Relaxed structures: MnGaSe2Br

In MnGaSe2Br, every Br atom was replaced by Cl or I. Each began in the structure of MnGaSe2Br, and the atoms and the lattice relaxed within its symmetry.

MnGaSe2Br (P2/m), spin-polarized, not the ground state, unstable to distortion according to a learned potential, relaxed in MS2 (VASP):
{"group": "P2/m", "cell": {"a": 4.261, "b": 3.652, "c": 8.071, "beta": 99.46}, "sites": [["Br", "1a", 0, 0, 0], ["Ga", "1g", 0.5, 0, 0.5], ["Mn", "1e", 0.5, 0.5, 0], ["Se", "2n", 0.3555, 0.5, 0.6808]]}

MnGaSe2Br (P2/m), spin-polarized, not the ground state, unstable to distortion according to a learned potential, relaxed in LDA (SIESTA):
{"group": "P2/m", "cell": {"a": 3.983, "b": 3.621, "c": 7.944, "beta": 100.54}, "sites": [["Br", "1a", 0, 0, 0], ["Ga", "1g", 0.5, 0, 0.5], ["Mn", "1e", 0.5, 0.5, 0], ["Se", "2n", 0.3303, 0.5, 0.6845]]}

MnGaSe2Cl (P2/m), spin-polarized, not the ground state, unstable to distortion according to a learned potential, relaxed in MS2 (VASP):
{"group": "P2/m", "cell": {"a": 4.01, "b": 3.611, "c": 8.103, "beta": 98.88}, "sites": [["Cl", "1a", 0, 0, 0], ["Ga", "1g", 0.5, 0, 0.5], ["Mn", "1e", 0.5, 0.5, 0], ["Se", "2n", 0.3502, 0.5, 0.6827]]}

MnGaSe2Cl (P2/m), spin-polarized, not the ground state, unstable to distortion according to a learned potential, relaxed in LDA (SIESTA):
{"group": "P2/m", "cell": {"a": 3.769, "b": 3.563, "c": 7.996, "beta": 100.13}, "sites": [["Cl", "1a", 0, 0, 0], ["Ga", "1g", 0.5, 0, 0.5], ["Mn", "1e", 0.5, 0.5, 0], ["Se", "2n", 0.3188, 0.5, 0.6858]]}

MnGaSe2I (P2/m), spin-polarized, not the ground state, unstable to distortion according to a learned potential, relaxed in MS2 (VASP):
{"group": "P2/m", "cell": {"a": 4.612, "b": 3.716, "c": 8.024, "beta": 100.64}, "sites": [["Ga", "1g", 0.5, 0, 0.5], ["I", "1a", 0, 0, 0], ["Mn", "1e", 0.5, 0.5, 0], ["Se", "2n", 0.3601, 0.5, 0.6776]]}

MnGaSe2I (P2/m), spin-polarized, not the ground state, unstable to distortion according to a learned potential, relaxed in LDA (SIESTA):
{"group": "P2/m", "cell": {"a": 4.296, "b": 3.712, "c": 7.824, "beta": 101.85}, "sites": [["Ga", "1g", 0.5, 0, 0.5], ["I", "1a", 0, 0, 0], ["Mn", "1e", 0.5, 0.5, 0], ["Se", "2n", 0.3347, 0.5, 0.6814]]}

MnGaSe2I (P2/m), held on the lattice of MnGaSe2Br, spin-polarized, relaxed in PBEsol (GPAW):
{"group": "P2/m", "cell": {"a": 4.105, "b": 3.644, "c": 7.991, "beta": 100.06}, "sites": [["Ga", "1g", 0.5, 0, 0.5], ["I", "1a", 0, 0, 0], ["Mn", "1e", 0.5, 0.5, 0], ["Se", "2n", 0.3456, 0.5, 0.6849]]}

MnGaSe2I (P2/m), held on the lattice of MnGaSe2Br, spin-polarized, relaxed in MS2 (VASP):
{"group": "P2/m", "cell": {"a": 4.264, "b": 3.652, "c": 8.07, "beta": 99.48}, "sites": [["Ga", "1g", 0.5, 0, 0.5], ["I", "1a", 0, 0, 0], ["Mn", "1e", 0.5, 0.5, 0], ["Se", "2n", 0.3548, 0.5, 0.68]]}

MnGaSe2I (P2/m), held on the lattice of MnGaSe2Br, spin-polarized, relaxed in LDA (SIESTA):
{"group": "P2/m", "cell": {"a": 3.982, "b": 3.621, "c": 7.944, "beta": 100.56}, "sites": [["Ga", "1g", 0.5, 0, 0.5], ["I", "1a", 0, 0, 0], ["Mn", "1e", 0.5, 0.5, 0], ["Se", "2n", 0.3325, 0.5, 0.6862]]}
